Relaxed structures from a DFT study of SiH2(NEt2)2 adsorbed on Ru(0001), with a quarter layer of O in hcp hollows (2×2)

They can include metastable forms and reference structures, such as a clean host or a free molecule. Learned potentials proposed many of the starting structures, and made any amorphous part.

A slab (C8H22N2O7Ru112Si), relaxed in rev-vdW-DF2 with the first 56 atoms held:
152
Lattice="14.3468 0 0 -7.1734 12.4247 0 0 0 31.1643" pbc="T T F"
Ru 4.099 0.592 5.027
Ru 11.272 0.592 5.027
Ru -0.513 1.479 5.027
Ru 6.661 1.479 5.027
Ru 2.05 2.366 5.027
Ru 9.223 2.366 5.027
Ru 4.611 3.254 5.027
Ru 11.785 3.254 5.027
Ru 0 4.142 5.027
Ru 7.174 4.142 5.027
Ru 2.562 5.029 5.027
Ru 9.735 5.029 5.027
Ru -2.05 5.916 5.027
Ru 5.124 5.916 5.027
Ru 0.513 6.804 5.027
Ru 7.686 6.804 5.027
Ru -4.099 7.692 5.027
Ru 3.074 7.692 5.027
Ru -1.537 8.579 5.027
Ru 5.637 8.579 5.027
Ru 1.024 9.466 5.027
Ru 8.198 9.466 5.027
Ru -3.587 10.354 5.027
Ru 3.587 10.354 5.027
Ru -1.024 11.241 5.027
Ru 6.148 11.241 5.027
Ru -5.636 12.129 5.027
Ru 1.537 12.129 5.027
Ru 5.636 0.296 7.164
Ru 12.809 0.296 7.164
Ru 1.024 1.183 7.164
Ru 8.198 1.183 7.164
Ru 3.587 2.071 7.164
Ru 10.76 2.071 7.164
Ru -1.024 2.959 7.164
Ru 6.148 2.959 7.164
Ru 1.537 3.845 7.164
Ru 8.711 3.845 7.164
Ru 4.099 4.733 7.164
Ru 11.272 4.733 7.164
Ru -0.513 5.621 7.164
Ru 6.661 5.621 7.164
Ru 2.05 6.508 7.164
Ru 9.223 6.508 7.164
Ru -2.562 7.396 7.164
Ru 4.611 7.396 7.164
Ru 0 8.283 7.164
Ru 7.174 8.283 7.164
Ru -4.611 9.17 7.164
Ru 2.561 9.17 7.164
Ru -2.05 10.058 7.164
Ru 5.124 10.058 7.164
Ru 0.513 10.946 7.164
Ru 7.686 10.946 7.164
Ru -4.099 11.833 7.164
Ru 3.074 11.833 7.164
Ru 4.103 0.592 9.275
Ru 11.289 0.602 9.332
Ru -0.536 1.475 9.324
Ru 6.662 1.458 9.31
Ru 2.066 2.385 9.324
Ru 9.219 2.37 9.266
Ru 11.793 3.221 9.318
Ru 4.583 3.26 9.322
Ru -0.006 4.134 9.263
Ru 7.189 4.166 9.318
Ru 2.566 5.009 9.329
Ru 9.705 5.034 9.318
Ru -2.035 5.926 9.304
Ru 5.124 5.925 9.274
Ru 0.511 6.775 9.297
Ru 7.695 6.778 9.322
Ru -4.096 7.691 9.274
Ru 3.091 7.7 9.3
Ru -1.546 8.562 9.276
Ru 5.605 8.587 9.324
Ru 1.014 9.469 9.292
Ru 8.225 9.486 9.329
Ru 3.596 10.332 9.309
Ru 6.147 11.233 9.277
Ru -1.02 11.258 9.315
Ru -5.619 12.1 9.33
Ru 1.526 12.145 9.294
Ru -3.586 10.356 9.351
Ru 1.029 1.179 11.337
Ru 6.145 2.971 11.328
Ru 11.269 4.728 11.325
Ru 7.178 8.285 11.334
Ru 3.07 11.829 11.34
Ru 5.701 0.309 11.408
Ru 12.787 0.377 11.434
Ru 8.153 1.178 11.38
Ru 10.855 2.061 11.428
Ru 3.558 2.164 11.434
Ru -1.08 2.883 11.427
Ru 1.623 3.823 11.435
Ru 8.677 3.943 11.43
Ru 4.036 4.668 11.43
Ru -0.566 5.647 11.436
Ru 6.744 5.61 11.432
Ru 9.161 6.439 11.428
Ru 2.066 6.52 11.36
Ru -2.516 7.346 11.398
Ru 4.594 7.478 11.419
Ru -0.069 8.23 11.375
Ru -4.635 9.257 11.441
Ru -1.941 10.018 11.393
Ru 5.09 9.991 11.424
Ru 7.785 10.926 11.436
Ru 0.528 11.09 11.415
Ru -4.141 11.771 11.44
Ru 2.571 9.17 11.464
H 0.531 6.763 12.406
O 4.1 0.605 12.579
O 9.227 2.383 12.574
O -0.002 4.077 12.59
O 5.113 5.92 12.573
O -4.109 7.689 12.568
O 6.157 11.244 12.576
O -0.794 9.17 13.13
H 2.765 9.299 13.115
Si 0.895 9.326 13.419
H 2.964 11.4 13.388
H 2.474 6.952 13.659
N 0.89 11.114 13.737
H 6.82 1.213 13.86
H 9.249 0.428 13.961
C 2.172 11.768 14.099
H -1.165 11.218 14.174
H -1.391 7.153 14.58
C -0.233 11.592 14.615
C 2.252 7.237 14.719
N 1.21 8.264 14.746
C 6.856 0.673 14.82
H 4.033 8.482 14.868
H 1.853 6.318 15.179
H -0.277 5.961 15.295
H 5.921 0.898 15.354
H 7.69 1.08 15.409
H 4.271 6.792 15.366
C 3.562 7.634 15.389
C -0.797 6.914 15.473
C 2.688 11.454 15.502
H -0.125 11.106 15.602
H 3.682 11.906 15.628
H 2.767 10.372 15.667
C 0.179 8.052 15.779
H -0.391 8.985 15.905
H -1.485 6.768 16.32
H 2.026 11.877 16.272
H 3.394 7.922 16.439
H 0.692 7.869 16.741

A slab (C8H22N2O7Ru112Si), relaxed in vdW-DF2 with the first 56 atoms held:
152
Lattice="14.7878 0 0 -7.3939 12.8066 0 0 0 32.1222" pbc="T T F"
Ru 4.225 0.61 5.181
Ru 11.619 0.61 5.181
Ru -0.529 1.524 5.181
Ru 6.866 1.524 5.181
Ru 2.113 2.439 5.181
Ru 9.506 2.439 5.181
Ru 4.753 3.354 5.181
Ru 12.147 3.354 5.181
Ru 0 4.269 5.181
Ru 7.394 4.269 5.181
Ru 2.64 5.184 5.181
Ru 10.035 5.184 5.181
Ru -2.113 6.098 5.181
Ru 5.282 6.098 5.181
Ru 0.528 7.013 5.181
Ru 7.922 7.013 5.181
Ru -4.225 7.928 5.181
Ru 3.169 7.928 5.181
Ru -1.584 8.843 5.181
Ru 5.81 8.843 5.181
Ru 1.056 9.757 5.181
Ru 8.45 9.757 5.181
Ru -3.697 10.672 5.181
Ru 3.697 10.672 5.181
Ru -1.056 11.587 5.181
Ru 6.337 11.587 5.181
Ru -5.809 12.502 5.181
Ru 1.584 12.502 5.181
Ru 5.809 0.305 7.384
Ru 13.203 0.305 7.384
Ru 1.056 1.22 7.384
Ru 8.45 1.22 7.384
Ru 3.697 2.135 7.384
Ru 11.09 2.135 7.384
Ru -1.056 3.05 7.384
Ru 6.337 3.05 7.384
Ru 1.584 3.963 7.384
Ru 8.979 3.963 7.384
Ru 4.225 4.878 7.384
Ru 11.619 4.878 7.384
Ru -0.528 5.793 7.384
Ru 6.866 5.793 7.384
Ru 2.113 6.708 7.384
Ru 9.506 6.708 7.384
Ru -2.641 7.623 7.384
Ru 4.753 7.623 7.384
Ru 0 8.537 7.384
Ru 7.394 8.537 7.384
Ru -4.753 9.452 7.384
Ru 2.64 9.452 7.384
Ru -2.113 10.367 7.384
Ru 5.282 10.367 7.384
Ru 0.528 11.282 7.384
Ru 7.922 11.282 7.384
Ru -4.225 12.197 7.384
Ru 3.169 12.197 7.384
Ru 4.228 0.608 9.548
Ru 9.499 2.437 9.543
Ru -0.008 4.268 9.547
Ru 5.28 6.105 9.547
Ru 6.335 11.577 9.547
Ru 11.629 0.622 9.617
Ru -0.564 1.518 9.613
Ru 6.869 1.492 9.606
Ru 2.129 2.459 9.609
Ru 12.154 3.316 9.61
Ru 4.718 3.358 9.611
Ru 7.416 4.294 9.611
Ru 2.645 5.16 9.615
Ru 10.002 5.188 9.615
Ru -2.095 6.109 9.601
Ru 0.507 7.005 9.602
Ru 7.929 6.976 9.612
Ru -4.222 7.923 9.552
Ru 3.198 7.933 9.573
Ru -1.587 8.811 9.587
Ru 5.773 8.847 9.61
Ru 1.044 9.761 9.599
Ru 8.476 9.781 9.615
Ru -3.716 10.675 9.627
Ru 3.715 10.655 9.588
Ru -1.041 11.608 9.602
Ru -5.797 12.468 9.616
Ru 1.555 12.51 9.596
Ru 1.054 1.214 11.673
Ru 6.333 3.057 11.669
Ru 11.627 4.872 11.672
Ru 2.124 6.703 11.694
Ru -0.052 8.545 11.731
Ru 7.395 8.534 11.671
Ru 2.678 9.447 11.746
Ru -2.087 10.359 11.672
Ru 3.155 12.179 11.664
Ru 5.903 0.3 11.77
Ru 13.164 0.391 11.788
Ru 8.381 1.175 11.751
Ru 11.191 2.11 11.785
Ru 3.661 2.237 11.784
Ru -1.135 2.945 11.776
Ru 1.687 3.929 11.784
Ru 8.939 4.065 11.787
Ru 4.15 4.799 11.789
Ru 6.971 5.773 11.79
Ru -0.568 5.868 11.829
Ru 9.437 6.627 11.785
Ru -2.559 7.588 11.767
Ru 4.725 7.71 11.775
Ru -4.783 9.552 11.791
Ru 5.231 10.282 11.77
Ru 8.031 11.256 11.791
Ru 0.527 11.367 11.803
Ru -4.293 12.118 11.792
O 4.223 0.614 12.909
O 9.498 2.437 12.917
O -0.025 4.172 12.919
O 5.278 6.1 12.916
H 0.832 6.529 12.878
O -4.225 7.922 12.91
O 6.335 11.575 12.917
H 2.627 9.511 13.549
O -0.083 8.77 13.809
H 2.902 11.905 14.138
H 6.582 0.667 14.414
Si 1.271 9.466 14.354
N 0.916 11.239 14.415
H 9.149 0.375 14.513
H -1.146 10.943 14.754
C 2.048 12.167 14.781
H 1.124 6.022 15.084
C -0.343 11.501 15.236
C 6.648 0.168 15.382
H 3.835 9.32 15.488
H 3.687 7.58 15.591
H 5.658 0.214 15.841
N 1.854 8.668 15.769
H 7.338 0.734 16.01
C 3.316 8.52 16.023
C 1.242 6.215 16.152
H -0.063 7.934 16.204
H -0.207 11.069 16.237
C 2.522 12.148 16.248
H 10.725 0.068 16.357
H 2.249 5.911 16.447
C 0.966 7.696 16.477
H 2.897 11.171 16.546
H 0.532 5.583 16.692
H 1.725 12.43 16.938
C 3.703 8.58 17.512
H 1.057 7.863 17.556
H 4.792 8.569 17.602
H 3.326 9.489 17.986
H 3.317 7.723 18.066

A slab (O7Ru112), relaxed in r2SCAN+rVV10 with the first 56 atoms held:
119
Lattice="14.2712 0 0 -7.1356 12.3592 0 0 0 24" pbc="T T F"
Ru 4.077 0.589 5
Ru 11.213 0.589 5
Ru -0.51 1.471 5
Ru 6.626 1.471 5
Ru 2.039 2.354 5
Ru 9.174 2.354 5
Ru 4.587 3.237 5
Ru 11.723 3.237 5
Ru 0 4.12 5
Ru 7.136 4.12 5
Ru 2.548 5.003 5
Ru 9.684 5.003 5
Ru -2.039 5.885 5
Ru 5.097 5.885 5
Ru 0.51 6.768 5
Ru 7.645 6.768 5
Ru -4.077 7.651 5
Ru 3.058 7.651 5
Ru -1.529 8.534 5
Ru 5.607 8.534 5
Ru 1.019 9.416 5
Ru 8.155 9.416 5
Ru -3.568 10.299 5
Ru 3.568 10.299 5
Ru -1.019 11.182 5
Ru 6.116 11.182 5
Ru -5.606 12.065 5
Ru 1.529 12.065 5
Ru 5.606 0.294 7.126
Ru 12.742 0.294 7.126
Ru 1.019 1.177 7.126
Ru 8.155 1.177 7.126
Ru 3.568 2.06 7.126
Ru 10.703 2.06 7.126
Ru -1.019 2.943 7.126
Ru 6.116 2.943 7.126
Ru 1.529 3.825 7.126
Ru 8.665 3.825 7.126
Ru 4.077 4.708 7.126
Ru 11.213 4.708 7.126
Ru -0.51 5.591 7.126
Ru 6.626 5.591 7.126
Ru 2.039 6.474 7.126
Ru 9.174 6.474 7.126
Ru -2.549 7.357 7.126
Ru 4.587 7.357 7.126
Ru 0 8.239 7.126
Ru 7.136 8.239 7.126
Ru -4.587 9.122 7.126
Ru 2.548 9.122 7.126
Ru -2.039 10.005 7.126
Ru 5.097 10.005 7.126
Ru 0.51 10.888 7.126
Ru 7.645 10.888 7.126
Ru -4.077 11.771 7.126
Ru 3.058 11.771 7.126
Ru 4.077 0.587 9.222
Ru 9.168 2.349 9.218
Ru -0.006 4.118 9.217
Ru 5.098 5.884 9.216
Ru 0.492 6.758 9.243
Ru -4.076 7.648 9.222
Ru 6.117 11.18 9.217
Ru 1.515 12.078 9.243
Ru 11.225 0.598 9.279
Ru 6.643 1.439 9.282
Ru -0.539 1.472 9.283
Ru 2.054 2.377 9.279
Ru 4.557 3.247 9.28
Ru 11.733 3.203 9.28
Ru 7.153 4.139 9.275
Ru 2.554 4.986 9.278
Ru 9.655 5.003 9.276
Ru -2.013 5.902 9.282
Ru 7.651 6.737 9.276
Ru 3.072 7.657 9.263
Ru -1.528 8.508 9.254
Ru 5.582 8.538 9.281
Ru 1.019 9.413 9.253
Ru 8.175 9.435 9.279
Ru -3.587 10.303 9.263
Ru 3.576 10.285 9.262
Ru -1.009 11.197 9.253
Ru -5.593 12.037 9.28
Ru 1.021 1.176 11.277
Ru 6.115 2.94 11.274
Ru 11.212 4.7 11.275
Ru 2.009 6.536 11.274
Ru 7.142 8.238 11.277
Ru 2.619 9.108 11.31
Ru -1.956 9.985 11.318
Ru 3.007 11.72 11.274
Ru 5.671 0.311 11.368
Ru 12.707 0.369 11.373
Ru 8.078 1.079 11.371
Ru 10.788 2.027 11.37
Ru 3.529 2.16 11.369
Ru -1.085 2.873 11.372
Ru 1.612 3.822 11.371
Ru 8.629 3.901 11.369
Ru 4.013 4.653 11.372
Ru 6.713 5.573 11.371
Ru -0.546 5.707 11.372
Ru 9.11 6.397 11.368
Ru -2.496 7.312 11.366
Ru 4.554 7.442 11.368
Ru -0.029 8.238 11.391
Ru -4.603 9.207 11.368
Ru 5.038 9.941 11.366
Ru 0.484 10.896 11.395
Ru 7.746 10.868 11.371
Ru -4.123 11.7 11.369
O 4.062 0.606 12.498
O 9.162 2.332 12.483
O -0.01 4.136 12.483
O 5.094 5.892 12.497
O -4.095 7.643 12.5
O 6.123 11.175 12.494
O -0.5 9.706 12.7

A slab (O7Ru112), relaxed in vdW-DF2 with the first 56 atoms held:
119
Lattice="14.7878 0 0 -7.3939 12.8066 0 0 0 32.1222" pbc="T T F"
Ru 4.225 0.61 5.181
Ru 11.619 0.61 5.181
Ru -0.529 1.524 5.181
Ru 6.866 1.524 5.181
Ru 2.113 2.439 5.181
Ru 9.506 2.439 5.181
Ru 4.753 3.354 5.181
Ru 12.147 3.354 5.181
Ru 0 4.269 5.181
Ru 7.394 4.269 5.181
Ru 2.64 5.184 5.181
Ru 10.035 5.184 5.181
Ru -2.113 6.098 5.181
Ru 5.282 6.098 5.181
Ru 0.528 7.013 5.181
Ru 7.922 7.013 5.181
Ru -4.225 7.928 5.181
Ru 3.169 7.928 5.181
Ru -1.584 8.843 5.181
Ru 5.81 8.843 5.181
Ru 1.056 9.757 5.181
Ru 8.45 9.757 5.181
Ru -3.697 10.672 5.181
Ru 3.697 10.672 5.181
Ru -1.056 11.587 5.181
Ru 6.337 11.587 5.181
Ru -5.809 12.502 5.181
Ru 1.584 12.502 5.181
Ru 5.809 0.305 7.384
Ru 13.203 0.305 7.384
Ru 1.056 1.22 7.384
Ru 8.45 1.22 7.384
Ru 3.697 2.135 7.384
Ru 11.09 2.135 7.384
Ru -1.056 3.05 7.384
Ru 6.337 3.05 7.384
Ru 1.584 3.963 7.384
Ru 8.979 3.963 7.384
Ru 4.225 4.878 7.384
Ru 11.619 4.878 7.384
Ru -0.528 5.793 7.384
Ru 6.866 5.793 7.384
Ru 2.113 6.708 7.384
Ru 9.506 6.708 7.384
Ru -2.641 7.623 7.384
Ru 4.753 7.623 7.384
Ru 0 8.537 7.384
Ru 7.394 8.537 7.384
Ru -4.753 9.452 7.384
Ru 2.64 9.452 7.384
Ru -2.113 10.367 7.384
Ru 5.282 10.367 7.384
Ru 0.528 11.282 7.384
Ru 7.922 11.282 7.384
Ru -4.225 12.197 7.384
Ru 3.169 12.197 7.384
Ru 4.222 0.611 9.545
Ru 9.503 2.439 9.544
Ru -0.003 4.268 9.548
Ru 5.28 6.098 9.549
Ru -4.224 7.923 9.546
Ru 6.338 11.582 9.546
Ru 11.627 0.622 9.616
Ru -0.565 1.526 9.617
Ru 6.871 1.495 9.617
Ru 2.128 2.468 9.616
Ru 12.153 3.316 9.615
Ru 4.718 3.364 9.617
Ru 7.416 4.29 9.613
Ru 2.645 5.164 9.599
Ru 10 5.189 9.612
Ru -2.096 6.131 9.618
Ru 0.504 7.011 9.59
Ru 7.933 6.981 9.612
Ru 3.186 7.94 9.588
Ru -1.592 8.821 9.577
Ru 5.773 8.858 9.618
Ru 1.055 9.754 9.589
Ru 8.473 9.786 9.616
Ru -3.714 10.678 9.617
Ru 3.713 10.656 9.578
Ru -1.053 11.601 9.595
Ru -5.797 12.47 9.619
Ru 1.568 12.51 9.596
Ru 1.052 1.222 11.678
Ru 6.331 3.055 11.678
Ru 11.615 4.877 11.675
Ru 2.082 6.789 11.732
Ru 7.396 8.542 11.675
Ru -2.037 10.345 11.677
Ru 0.5 11.356 11.715
Ru 3.117 12.13 11.677
Ru 5.913 0.279 11.785
Ru 13.159 0.387 11.783
Ru 8.383 1.136 11.781
Ru 11.187 2.103 11.788
Ru 3.657 2.244 11.783
Ru -1.136 2.953 11.783
Ru 1.683 3.96 11.784
Ru 8.943 4.059 11.784
Ru 4.147 4.817 11.781
Ru -0.586 5.845 11.778
Ru 6.982 5.769 11.784
Ru 9.446 6.63 11.781
Ru -2.496 7.604 11.79
Ru 4.763 7.703 11.779
Ru -0.027 8.505 11.819
Ru 2.683 9.441 11.821
Ru -4.773 9.551 11.783
Ru 5.182 10.266 11.789
Ru 8.035 11.255 11.788
Ru -4.283 12.12 11.787
O 4.229 0.62 12.899
O 9.499 2.43 12.904
O -0.011 4.246 12.907
O 5.298 6.091 12.906
O -4.2 7.926 12.888
O 6.327 11.568 12.887
O 1.572 8.262 13.113
